Relaxed surfaces of FeRu (R-3m)

Miller indices refer to the conventional cell with roughly a = 2.7 Å, c = 12.4 Å. A slab's termination, or an adsorbate's site, needn't be the most stable one. Unless it was free, the lattice is the bulk crystal's, which may come from another functional.

A (01-12) slab (10 Fe and 10 Ru atoms), relaxed in r2SCAN:
20
Lattice="2.6771 0 0 0 8.9114 0 0 0 23.1179" pbc="T T F"
Fe 0 4.268 7.175
Fe 0 8.724 7.175
Ru 1.339 2.026 7.295
Ru 1.339 6.481 7.295
Fe 1.339 3.741 9.314
Fe 1.339 8.196 9.314
Ru 0 1.529 9.409
Ru 0 5.984 9.409
Ru 1.339 0.619 11.559
Fe 0 2.847 11.559
Ru 1.339 5.075 11.559
Fe 0 7.303 11.559
Ru 0 4.166 13.709
Ru 0 8.622 13.709
Fe 1.339 1.954 13.803
Fe 1.339 6.409 13.803
Ru 1.339 3.669 15.823
Ru 1.339 8.124 15.823
Fe 0 1.427 15.943
Fe 0 5.882 15.943

A (0001) slab (4 Fe and 4 Ru atoms, net moment 0.2 μB), relaxed in r2SCAN with the first 4 atoms held:
8
Lattice="2.6771 0 0 -1.3386 2.3184 0 0 0 29.0467" pbc="T T F"
Ru 1.339 0.773 11.389
Fe 0 1.546 13.479
Ru 0 0 15.568
Fe 1.339 0.773 17.658
Ru 0 1.546 7.271
Fe 0 0 9.277
Ru 0 1.546 19.743
Fe 0 0 21.809

A (01-15) slab (14 Fe and 14 Ru atoms), relaxed in r2SCAN:
28
Lattice="2.6771 0 0 0 11.3834 0 0 0 26.336" pbc="T T F"
Fe 1.339 2.538 7.417
Ru 0 4.6 8.181
Ru 1.339 10.368 8.204
Fe 0 0.977 8.892
Fe 1.339 6.701 8.864
Ru 0 8.721 9.67
Ru 1.339 3.033 9.823
Fe 1.339 10.813 10.622
Fe 0 5.055 10.675
Ru 1.339 7.104 11.413
Ru 0 1.471 11.519
Fe 0 9.217 12.218
Fe 1.339 3.469 12.417
Ru 0 5.573 13.168
Ru 1.339 11.264 13.167
Fe 1.339 7.677 13.919
Fe 0 1.928 14.118
Ru 0 9.675 14.816
Ru 1.339 4.04 14.924
Fe 1.339 0.333 15.713
Fe 0 6.09 15.661
Ru 1.339 8.113 16.512
Ru 0 2.424 16.667
Fe 0 10.168 17.444
Fe 1.339 4.445 17.471
Ru 1.339 0.777 18.133
Ru 0 6.546 18.155
Fe 1.339 8.608 18.919

A (02-21) slab (20 Fe and 20 Ru atoms), relaxed in r2SCAN:
40
Lattice="2.6771 0 0 0 16.7875 0 0 0 25.963" pbc="T T F"
Ru 0 10.163 7.463
Fe 1.339 8.156 7.832
Fe 0 16.738 8.009
Ru 1.339 14.576 8.439
Ru 0 6.072 8.515
Fe 0 12.451 8.755
Fe 1.339 3.981 8.876
Ru 0 1.927 9.456
Ru 1.339 10.444 9.625
Fe 0 8.25 10.039
Fe 1.339 16.537 10.088
Ru 0 14.37 10.647
Ru 1.339 6.152 10.694
Fe 0 3.946 11.162
Fe 1.339 12.281 11.274
Ru 1.339 1.776 11.692
Ru 0 10.12 11.926
Fe 0 16.365 12.331
Fe 1.339 7.983 12.442
Ru 0 5.816 12.982
Ru 1.339 14.208 12.982
Fe 1.339 3.648 13.521
Fe 0 12.053 13.632
Ru 0 1.512 14.036
Ru 1.339 9.854 14.271
Fe 1.339 16.137 14.687
Fe 0 7.684 14.801
Ru 1.339 5.478 15.27
Ru 0 14.049 15.317
Fe 0 3.38 15.924
Fe 1.339 11.881 15.874
Ru 1.339 1.186 16.337
Ru 0 9.703 16.506
Fe 1.339 7.65 17.087
Fe 0 15.967 17.207
Ru 0 5.559 17.448
Ru 1.339 13.842 17.525
Fe 0 11.68 17.952
Fe 1.339 3.474 18.131
Ru 0 1.467 18.499
